Relaxed structures: R-3m RbTmO2(0001) on Fm-3m MgO(100)

8 cells of RbTmO2(0001) on 9 of MgO(100), with [11-20] along [01-3]; the film is strained by +2.5% and −4.2% in the plane and +0.5% along its normal. The learned potential PET-MAD placed the film on the substrate, for up to three pairs of terminations. DFT then relaxed up to 6 Å on each side of the interface, with the rest of the substrate held and the rest of the film rigid, and the same atoms of each slab alone.

The interface (81 Mg, 129 O, 24 Rb and 24 Tm atoms), relaxed in r2SCAN+rVV10:
258
Lattice="2.9591 5.9181 0 -11.8363 2.9591 0 0 0 53.76" pbc="T T F"
O -4.441 1.479 6.811
O -1.482 1.479 6.811
Mg -8.88 2.959 6.827
Mg -5.921 2.959 6.827
Mg -2.962 2.959 6.827
Mg -0.003 2.959 6.827
O -10.359 4.438 6.811
O -7.4 4.438 6.811
O -4.441 4.438 6.811
O -1.482 4.438 6.811
O 1.477 4.438 6.811
Mg -8.88 5.918 6.827
Mg -5.921 5.918 6.827
Mg -2.962 5.918 6.827
Mg -0.003 5.918 6.827
Mg 2.956 5.918 6.827
O -7.4 7.397 6.811
O -4.441 7.397 6.811
Mg -4.441 1.479 8.915
Mg -1.482 1.479 8.915
O -8.88 2.958 8.934
O -5.921 2.958 8.934
O -2.962 2.958 8.934
O -0.003 2.958 8.934
Mg -10.359 4.439 8.915
Mg -7.4 4.439 8.915
Mg -4.441 4.439 8.915
Mg -1.482 4.439 8.915
Mg 1.477 4.439 8.915
O -8.88 5.918 8.934
O -5.921 5.918 8.934
O -2.962 5.918 8.934
O -0.003 5.918 8.934
O 2.956 5.918 8.934
Mg -7.4 7.397 8.915
Mg -4.441 7.397 8.915
O -4.44 1.479 11.027
O -1.481 1.479 11.027
Mg -8.879 2.959 11.01
Mg -5.92 2.959 11.01
Mg -2.961 2.959 11.01
Mg -0.002 2.959 11.01
O -10.359 4.438 11.027
O -7.4 4.438 11.027
O -4.44 4.438 11.027
O -1.481 4.438 11.027
O 1.478 4.438 11.027
Mg -8.879 5.918 11.01
Mg -5.92 5.918 11.01
Mg -2.961 5.918 11.01
Mg -0.002 5.918 11.01
Mg 2.957 5.918 11.01
O -7.4 7.397 11.027
O -4.44 7.397 11.027
O 0 0 13.11
Mg -4.439 1.48 13.11
Mg -1.48 1.479 13.11
O -8.877 2.959 13.11
O -5.918 2.959 13.11
O -2.959 2.959 13.11
O 0 2.959 13.11
Mg -10.357 4.439 13.11
Mg -7.398 4.439 13.11
Mg -4.439 4.439 13.11
Mg -1.479 4.439 13.11
Mg 1.48 4.439 13.11
O -8.877 5.918 13.11
O -5.918 5.918 13.11
O -2.959 5.918 13.11
O 0 5.918 13.11
Mg -7.398 7.398 13.11
Mg -4.439 7.398 13.11
Mg 0 0 15.202
O -4.439 1.48 15.202
O -1.48 1.479 15.202
Mg -8.877 2.959 15.202
Mg -5.918 2.959 15.202
Mg -2.959 2.959 15.202
Mg 0 2.959 15.202
O -10.357 4.439 15.202
O -7.398 4.439 15.202
O -4.439 4.439 15.202
O -1.479 4.439 15.202
O 1.48 4.439 15.202
Mg -8.877 5.918 15.202
Mg -5.918 5.918 15.202
Mg -2.959 5.918 15.202
Mg 0 5.918 15.202
O -7.398 7.398 15.202
O -4.439 7.398 15.202
O 0 0 17.294
Mg -4.439 1.48 17.294
Mg -1.48 1.479 17.294
O -8.877 2.959 17.294
O -5.918 2.959 17.294
O -2.959 2.959 17.294
O 0 2.959 17.294
Mg -10.357 4.439 17.294
Mg -7.398 4.439 17.294
Mg -4.439 4.439 17.294
Mg -1.479 4.439 17.294
Mg 1.48 4.439 17.294
O -8.877 5.918 17.294
O -5.918 5.918 17.294
O -2.959 5.918 17.294
O 0 5.918 17.294
Mg -7.398 7.398 17.294
Mg -4.439 7.398 17.294
Mg 0 0 19.397
O -4.439 1.479 19.401
O -1.479 1.479 19.401
Mg -8.877 2.959 19.396
Mg -5.918 2.959 19.397
Mg -2.959 2.958 19.396
Mg 0 2.959 19.397
O -10.357 4.439 19.401
O -7.398 4.438 19.401
O -4.439 4.439 19.401
O -1.479 4.438 19.401
O 1.48 4.438 19.401
Mg -8.877 5.918 19.397
Mg -5.918 5.918 19.396
Mg -2.959 5.918 19.397
Mg 0 5.918 19.396
O -7.398 7.398 19.401
O -4.438 7.397 19.401
O 0.001 -0.001 21.505
Mg -4.44 1.479 21.506
Mg -1.478 1.479 21.507
O -8.878 2.959 21.502
O -5.918 2.958 21.503
O -2.958 2.958 21.501
O -0.001 2.959 21.504
Mg -10.358 4.438 21.507
Mg -7.397 4.438 21.506
Mg -4.439 4.438 21.505
Mg -1.479 4.438 21.506
Mg 1.48 4.438 21.507
O -8.876 5.918 21.503
O -5.92 5.918 21.502
O -2.957 5.917 21.503
O -0.001 5.918 21.502
Mg -7.398 7.397 21.506
Mg -4.438 7.397 21.506
Mg -0.001 0.001 23.6
O -4.437 1.477 23.637
O -1.481 1.481 23.634
Mg -8.876 2.958 23.584
Mg -5.918 2.958 23.599
Mg -2.962 2.959 23.583
Mg 0.002 2.958 23.599
O -10.355 4.436 23.634
O -7.399 4.439 23.64
O -4.439 4.437 23.622
O -1.481 4.438 23.645
O 1.479 4.438 23.628
Mg -8.88 5.92 23.588
Mg -5.915 5.916 23.591
Mg -2.963 5.918 23.593
Mg 0.002 5.917 23.587
O -7.396 7.396 23.644
O -4.439 7.397 23.626
Rb -8.725 3.558 27.825
Rb -2.073 3.566 27.818
Rb -7.256 6.522 27.815
Rb -0.575 6.514 27.824
O -1.861 1.576 29.622
O -7.041 4.534 29.619
O -0.382 4.533 29.621
O -5.562 7.492 29.619
O -5.084 1.504 29.714
O -10.264 4.463 29.716
O -3.606 4.463 29.715
O -8.785 7.422 29.715
Tm -6.813 2.523 30.706
Tm -0.156 2.523 30.706
Tm -5.335 5.482 30.703
Tm 1.324 5.482 30.709
Tm -3.515 2.538 30.857
Tm -8.693 5.497 30.857
Tm -2.036 5.498 30.857
Tm -7.214 8.456 30.857
O -0.064 0.588 31.895
O -8.514 3.516 31.945
O -5.244 3.547 31.893
O -1.857 3.517 31.945
O 1.415 3.547 31.895
O -7.034 6.475 31.944
O -3.764 6.507 31.893
O -0.377 6.476 31.945
Rb -5.045 1.581 34.02
Rb -1.716 1.581 34.02
Rb -10.223 4.54 34.02
Rb -6.894 4.54 34.02
Rb -3.566 4.54 34.02
Rb -0.236 4.54 34.02
Rb -8.744 7.499 34.02
Rb -5.415 7.499 34.02
O -10.123 2.554 36.132
O -6.794 2.554 36.132
O -3.465 2.554 36.132
O -0.136 2.554 36.132
O -8.644 5.513 36.132
O -5.315 5.513 36.132
O -1.986 5.513 36.132
O 1.343 5.513 36.132
Tm 0.01 0.594 37.267
Tm -8.497 3.553 37.267
Tm -5.168 3.553 37.267
Tm -1.839 3.553 37.267
Tm 1.49 3.553 37.267
Tm -7.017 6.512 37.267
Tm -3.688 6.512 37.267
Tm -0.359 6.512 37.267
O -5.021 1.592 38.402
O -1.692 1.592 38.402
O -10.2 4.551 38.402
O -6.871 4.551 38.402
O -3.542 4.551 38.402
O -0.213 4.551 38.402
O -8.72 7.51 38.402
O -5.391 7.51 38.402
Rb -10.1 2.567 40.515
Rb -6.771 2.567 40.515
Rb -3.442 2.567 40.515
Rb -0.113 2.567 40.515
Rb -8.62 5.526 40.515
Rb -5.292 5.526 40.515
Rb -1.963 5.526 40.515
Rb 1.366 5.526 40.515
O 0.086 0.601 42.617
O -8.481 3.595 42.569
O -5.092 3.56 42.617
O -1.823 3.595 42.569
O 1.566 3.56 42.617
O -3.613 6.519 42.617
O -7.001 6.554 42.569
O -0.343 6.554 42.569
Tm -1.64 1.612 43.715
Tm -6.819 4.572 43.715
Tm -0.161 4.572 43.715
Tm -5.339 7.531 43.715
Tm -4.993 1.622 43.876
Tm -10.171 4.581 43.876
Tm -3.514 4.581 43.876
Tm -8.692 7.54 43.876
O -6.72 2.648 44.892
O -0.062 2.648 44.892
O -5.24 5.607 44.892
O 1.418 5.607 44.892
O -9.945 2.582 44.987
O -3.287 2.582 44.987
O -8.466 5.541 44.987
O -1.808 5.541 44.987
Rb -8.245 3.558 46.839
Rb -1.588 3.558 46.839
Rb -6.766 6.518 46.839
Rb -0.108 6.518 46.839

The strained slab of R-3m RbTmO2(0001) alone (48 O, 24 Rb and 24 Tm atoms), relaxed in r2SCAN+rVV10:
96
Lattice="2.9591 5.9181 0 -11.8363 2.9591 0 0 0 33.6" pbc="T T F"
Rb -8.721 3.548 7.366
Rb -2.061 3.547 7.366
Rb -7.238 6.506 7.366
Rb -0.582 6.506 7.366
O -1.85 1.569 9.146
O -7.029 4.528 9.146
O -0.371 4.528 9.146
O -5.549 7.487 9.146
O -5.075 1.501 9.242
O -10.254 4.46 9.242
O -3.595 4.46 9.242
O -8.773 7.419 9.242
Tm -6.803 2.518 10.236
Tm -0.145 2.518 10.236
Tm -5.323 5.478 10.236
Tm 1.334 5.478 10.236
Tm -3.506 2.534 10.388
Tm -8.684 5.493 10.388
Tm -2.027 5.493 10.389
Tm -7.205 8.452 10.389
O -0.054 0.584 11.422
O -5.232 3.543 11.421
O 1.426 3.543 11.421
O -3.752 6.502 11.421
O -8.503 3.512 11.471
O -1.846 3.512 11.471
O -7.024 6.471 11.471
O -0.366 6.471 11.471
Rb -5.026 1.583 13.554
Rb -1.697 1.583 13.554
Rb -10.204 4.542 13.554
Rb -6.875 4.542 13.554
Rb -3.546 4.542 13.554
Rb -0.217 4.542 13.554
Rb -8.725 7.501 13.554
Rb -5.396 7.501 13.554
O -10.104 2.557 15.666
O -6.775 2.557 15.666
O -3.446 2.557 15.666
O -0.117 2.557 15.666
O -8.625 5.516 15.666
O -5.295 5.516 15.666
O -1.967 5.516 15.666
O 1.362 5.516 15.666
Tm 0.03 0.597 16.801
Tm -8.478 3.555 16.801
Tm -5.149 3.555 16.801
Tm -1.82 3.555 16.801
Tm 1.509 3.555 16.801
Tm -6.998 6.515 16.801
Tm -3.669 6.515 16.801
Tm -0.34 6.515 16.801
O -5.002 1.595 17.936
O -1.673 1.595 17.936
O -10.18 4.554 17.936
O -6.852 4.554 17.936
O -3.522 4.554 17.936
O -0.194 4.554 17.936
O -8.701 7.513 17.936
O -5.372 7.513 17.936
Rb -10.081 2.569 20.049
Rb -6.752 2.569 20.049
Rb -3.423 2.569 20.049
Rb -0.094 2.569 20.049
Rb -8.601 5.529 20.049
Rb -5.272 5.529 20.049
Rb -1.943 5.529 20.049
Rb 1.386 5.529 20.049
O -8.462 3.597 22.103
O -1.804 3.597 22.103
O -6.982 6.556 22.103
O -0.324 6.556 22.103
O 0.105 0.604 22.151
O -5.073 3.563 22.151
O 1.585 3.562 22.151
O -3.594 6.522 22.151
Tm -1.621 1.615 23.25
Tm -6.799 4.574 23.25
Tm -0.141 4.574 23.25
Tm -5.32 7.533 23.25
Tm -4.974 1.624 23.41
Tm -10.152 4.583 23.41
Tm -3.494 4.583 23.41
Tm -8.673 7.542 23.41
O -6.701 2.65 24.427
O -0.043 2.65 24.427
O -5.221 5.609 24.427
O 1.437 5.609 24.427
O -9.926 2.585 24.521
O -3.268 2.585 24.521
O -8.447 5.544 24.521
O -1.789 5.544 24.521
Rb -8.226 3.561 26.373
Rb -1.568 3.561 26.373
Rb -6.747 6.52 26.373
Rb -0.089 6.52 26.373
